Relaxed structures: I4/mcm KN3(100) on I41/amd ScPO4(100)

1 cell of KN3(100) on 1 of ScPO4(100), with [010] along [001]; the film is strained by −4.3% and −5.0% in the plane and +2.9% along its normal. The learned potential PET-MAD placed the film on the substrate, for up to three pairs of terminations. DFT then relaxed up to 6 Å on each side of the interface, with the rest of the substrate held and the rest of the film rigid, and the same atoms of each slab alone.

The interface (12 K, 36 N, 48 O, 12 P and 12 Sc atoms), relaxed in r2SCAN+rVV10:
120
Lattice="5.7973 0 0 0 6.5622 0 0 0 50.4" pbc="T T F"
O 5.401 0 6.558
O 4.744 3.28 6.556
O 3.33 1.168 7.631
O 1.02 2.113 7.629
P 5.794 3.281 7.643
O 1.019 4.45 7.627
O 3.327 5.394 7.626
P 4.351 6.561 7.644
Sc 2.99 3.281 7.804
Sc 1.358 6.561 7.801
O 4.89 3.282 8.926
O 5.255 6.56 8.926
O 2.434 3.282 9.829
O 1.911 6.561 9.829
P 2.894 0 11.015
Sc 5.777 0.001 11.003
O 3.864 1.189 11.014
O 0.482 2.093 11.014
P 1.454 3.281 11.016
Sc 4.371 3.283 11.003
O 0.483 4.469 11.016
O 3.865 5.374 11.016
O 1.927 0 12.202
O 2.421 3.281 12.202
O 5.32 0 13.111
O 4.825 3.281 13.111
Sc 1.449 0 14.297
P 4.348 0 14.297
O 3.376 1.186 14.297
O 0.972 2.095 14.297
P 0 3.281 14.297
Sc 2.899 3.281 14.297
O 0.972 4.467 14.297
O 3.376 5.376 14.297
O 5.32 0 15.483
O 4.825 3.281 15.483
O 1.927 0 16.392
O 2.421 3.281 16.392
Sc 0 0 17.578
P 2.899 0 17.578
O 3.871 1.186 17.578
O 0.477 2.095 17.578
P 1.449 3.281 17.578
Sc 4.348 3.281 17.578
O 0.477 4.467 17.578
O 3.871 5.376 17.578
O 1.927 0 18.764
O 2.421 3.281 18.764
O 5.32 0 19.673
O 4.825 3.281 19.673
Sc 1.453 0 20.854
P 4.353 0 20.865
O 3.376 1.187 20.865
O 0.973 2.094 20.865
Sc 2.895 3.281 20.854
P 5.793 3.281 20.865
O 0.973 4.468 20.865
O 3.376 5.375 20.865
O 5.335 0 22.049
O 4.811 3.282 22.049
O 1.949 0 22.95
O 2.399 3.281 22.95
Sc 0.055 0 24.142
P 2.932 -0.001 24.139
O 3.914 1.185 24.144
O 0.433 2.096 24.143
P 1.417 3.28 24.139
Sc 4.294 3.281 24.142
O 0.435 4.466 24.144
O 3.916 5.377 24.143
O 2.346 3.278 25.339
O 2.004 6.559 25.339
N 5.477 0.013 26.416
N 4.67 3.294 26.417
K 2.194 1.632 27.368
N 5.314 3.27 27.392
K 2.164 4.913 27.368
N 4.837 6.551 27.393
N 0.144 3.248 28.385
N 4.214 6.53 28.389
N 2.987 3.262 29.64
N 1.373 6.543 29.641
N 2.208 3.259 30.519
N 2.153 6.54 30.52
K 5.078 1.616 30.563
K 5.08 4.897 30.563
N 1.427 3.257 31.398
N 2.933 6.538 31.399
N 4.283 3.257 32.791
N 0.078 6.538 32.791
K 2.181 1.615 33.663
N 5.079 3.257 33.663
K 2.18 4.897 33.663
N 5.079 6.539 33.663
N 0.078 3.256 34.534
N 4.283 6.539 34.534
N 2.976 3.257 35.909
N 1.384 6.539 35.909
K 5.079 1.616 36.78
N 2.18 3.257 36.78
K 5.08 4.897 36.78
N 2.18 6.538 36.78
N 1.384 3.257 37.651
N 2.976 6.537 37.651
N 4.291 3.261 39.029
N 0.07 6.54 39.033
K 2.182 1.615 39.932
N 5.074 3.255 39.902
K 2.176 4.895 39.933
N 5.082 6.537 39.903
N 0.06 3.25 40.776
N 4.297 6.535 40.775
N 2.984 3.255 42.216
N 1.375 6.54 42.209
K 5.074 1.61 42.97
N 2.126 3.253 43.029
K 5.081 4.894 42.962
N 2.23 6.533 43.026
N 1.281 3.252 43.832
N 3.071 6.527 43.833

The strained slab of I4/mcm KN3(100) alone (12 K and 36 N atoms), relaxed in r2SCAN+rVV10:
48
Lattice="5.7973 0 0 0 6.5622 0 0 0 30.24" pbc="T T F"
N 4.174 3.254 6.5
N 0.187 6.533 6.5
N 5.019 3.255 7.304
N 5.14 6.535 7.305
K 2.179 1.614 7.384
K 2.183 4.896 7.388
N 0.079 3.256 8.122
N 4.283 6.538 8.123
N 2.955 3.254 9.581
N 1.408 6.537 9.582
K 5.081 1.616 10.409
K 5.079 4.896 10.408
N 2.169 3.256 10.456
N 2.194 6.537 10.456
N 1.385 3.258 11.329
N 2.979 6.538 11.329
N 4.285 3.257 12.69
N 0.079 6.537 12.69
K 2.183 1.615 13.561
N 5.08 3.257 13.561
K 2.182 4.896 13.562
N 5.081 6.538 13.561
N 0.079 3.255 14.432
N 4.284 6.538 14.432
N 2.978 3.256 15.807
N 1.386 6.538 15.807
K 5.08 1.615 16.679
N 2.182 3.257 16.679
K 5.081 4.896 16.679
N 2.182 6.538 16.679
N 1.386 3.257 17.55
N 2.978 6.536 17.55
N 4.293 3.26 18.928
N 0.072 6.539 18.931
K 2.184 1.614 19.831
N 5.076 3.254 19.801
K 2.178 4.895 19.832
N 5.084 6.537 19.801
N 0.062 3.249 20.675
N 4.298 6.535 20.674
N 2.986 3.254 22.115
N 1.377 6.54 22.107
K 5.075 1.61 22.869
N 2.128 3.252 22.928
K 5.083 4.893 22.861
N 2.232 6.533 22.924
N 1.282 3.252 23.731
N 3.073 6.526 23.732
